Relaxed surfaces of YSb3Se6 (P21/m)

Miller indices refer to the conventional cell with roughly a = 11.8 Å, b = 4.0 Å, c = 11.5 Å, beta = 90.5°. A slab's termination, or an adsorbate's site, needn't be the most stable one. Unless it was free, the lattice is the bulk crystal's, which may come from another functional.

A (100) slab (6 Sb, 12 Se and 2 Y atoms), relaxed in r2SCAN+rVV10 with the first 7 atoms held:
20
Lattice="3.9657 0 0 0 11.5624 0 0 0 26.3034" pbc="T T F"
Se 2.974 4.929 11.666
Sb 2.974 0.243 11.993
Se 0.991 2.034 12.716
Se 2.974 7.581 13.452
Y 0.991 5.606 14.194
Se 0.991 10.665 14.509
Se 2.974 3.97 15.426
Se 2.974 9.052 7.63
Sb 0.991 10.707 8.416
Se 0.991 6.137 8.521
Se 2.974 1.391 9.595
Sb 2.974 7.261 9.874
Sb 0.991 3.34 10.45
Se 0.991 9.907 10.846
Sb 2.974 9.187 15.516
Se 0.991 7.041 16.778
Sb 0.991 1.717 17.051
Y 2.974 5.265 17.735
Se 2.974 0.298 18.07
Se 0.991 3.636 18.92

A (201) slab (12 Sb, 24 Se and 4 Y atoms), relaxed in r2SCAN+rVV10 with the first 16 atoms held:
40
Lattice="3.9657 0 0 0 26.1185 0 0 0 25.3801" pbc="T T F"
Sb 0.991 5.279 10.871
Se 0.991 18.095 11.047
Se 2.974 24.578 11.126
Se 0.991 13.822 11.326
Sb 2.974 16.312 11.29
Se 0.991 9.709 11.466
Y 2.974 11.806 11.691
Se 0.991 3.237 12.533
Se 2.974 6.497 12.847
Y 0.991 24.047 13.689
Se 2.974 0.026 13.914
Sb 0.991 19.541 14.09
Se 2.974 22.031 14.054
Se 0.991 11.275 14.254
Se 2.974 17.758 14.333
Sb 2.974 4.455 14.509
Se 2.974 22.654 7.596
Se 2.974 15.837 8.63
Se 2.974 11.826 8.742
Y 0.991 13.812 8.684
Se 0.991 0.937 8.891
Se 2.974 7.468 8.912
Sb 0.991 9.224 8.904
Sb 2.974 20.692 9.185
Sb 0.991 24.071 9.284
Se 2.974 4.028 9.359
Sb 2.974 1.682 10.601
Se 0.991 21.635 10.742
Se 2.974 14.218 14.638
Sb 0.991 8.052 14.779
Se 0.991 5.707 16.021
Sb 2.974 11.782 16.096
Sb 0.991 15.161 16.195
Sb 2.974 0.51 16.476
Se 0.991 2.267 16.468
Se 2.974 8.798 16.489
Se 0.991 24.027 16.638
Se 0.991 20.016 16.75
Y 2.974 22.041 16.696
Se 0.991 13.199 17.784

A (101) slab (12 Sb, 24 Se and 4 Y atoms), relaxed in r2SCAN+rVV10 with the first 22 atoms held:
40
Lattice="3.9657 0 0 0 16.6232 0 0 0 32.8198" pbc="T T F"
Se 2.974 11.39 11.976
Se 0.991 4.73 12.679
Se 2.974 1.248 12.986
Y 2.974 6.652 13.548
Se 0.991 8.681 13.831
Sb 2.974 15.412 13.926
Sb 2.974 11.058 14.575
Se 0.991 12.827 14.902
Sb 0.991 2.156 15.087
Se 0.991 16.17 15.703
Se 0.991 5.346 15.816
Se 2.974 2.337 17.004
Se 2.974 8.137 17.117
Sb 2.974 5.527 17.733
Se 2.974 11.479 17.918
Sb 0.991 13.249 18.245
Sb 0.991 8.895 18.894
Se 2.974 15.626 18.988
Y 0.991 1.031 19.272
Se 0.991 6.436 19.834
Se 2.974 2.953 20.141
Se 0.991 12.916 20.844
Se 2.974 16.137 8.784
Se 0.991 11.674 8.911
Se 2.974 3.252 9.597
Sb 2.974 13.238 9.975
Sb 0.991 4.939 10.077
Sb 0.991 0.34 10.41
Se 2.974 7.571 10.735
Y 0.991 9.48 11.105
Se 0.991 14.706 11.776
Se 2.974 9.6 21.044
Y 2.974 14.827 21.715
Se 0.991 0.112 22.085
Sb 2.974 7.344 22.41
Sb 2.974 2.745 22.743
Sb 0.991 11.069 22.845
Se 0.991 4.432 23.223
Se 2.974 12.633 23.909
Se 0.991 8.17 24.036

A (20-1) slab (12 Sb, 24 Se and 4 Y atoms), relaxed in r2SCAN+rVV10 with the first 19 atoms held:
40
Lattice="3.9657 0 0 0 25.7502 0 0 0 28.3885" pbc="T T F"
Sb 2.974 3.367 12.588
Sb 2.974 24.525 12.622
Se 0.991 1.089 12.804
Se 0.991 22.601 12.795
Se 2.974 11.648 12.921
Se 0.991 5.247 13.006
Y 0.991 18.748 13.107
Se 0.991 8.421 13.387
Sb 2.974 14.958 13.55
Sb 0.991 10.792 14.504
Se 2.974 17.329 14.668
Y 2.974 7.002 14.947
Se 2.974 20.503 15.049
Se 0.991 14.102 15.133
Se 2.974 3.149 15.26
Se 2.974 24.662 15.25
Sb 0.991 1.225 15.433
Sb 0.991 22.383 15.467
Se 2.974 9.352 16.536
Se 2.974 21.767 7.211
Se 0.991 18.436 8.002
Sb 0.991 20.97 8.738
Y 2.974 17.631 9.856
Se 0.991 16.406 11.425
Se 2.974 19.843 11.373
Se 0.991 6.031 16.713
Sb 2.974 14.409 17.893
Se 0.991 12.387 18.02
Se 0.991 16.605 18.04
Sb 2.974 19.239 17.959
Y 0.991 8.312 18.314
Se 0.991 20.996 18.356
Sb 2.974 4.562 18.785
Se 2.974 6.923 19.868
Se 0.991 3.501 20.156
Se 2.974 10.156 20.488
Se 2.974 14.493 20.51
Sb 0.991 11.988 20.573
Sb 0.991 16.748 20.607
Se 2.974 18.71 20.588
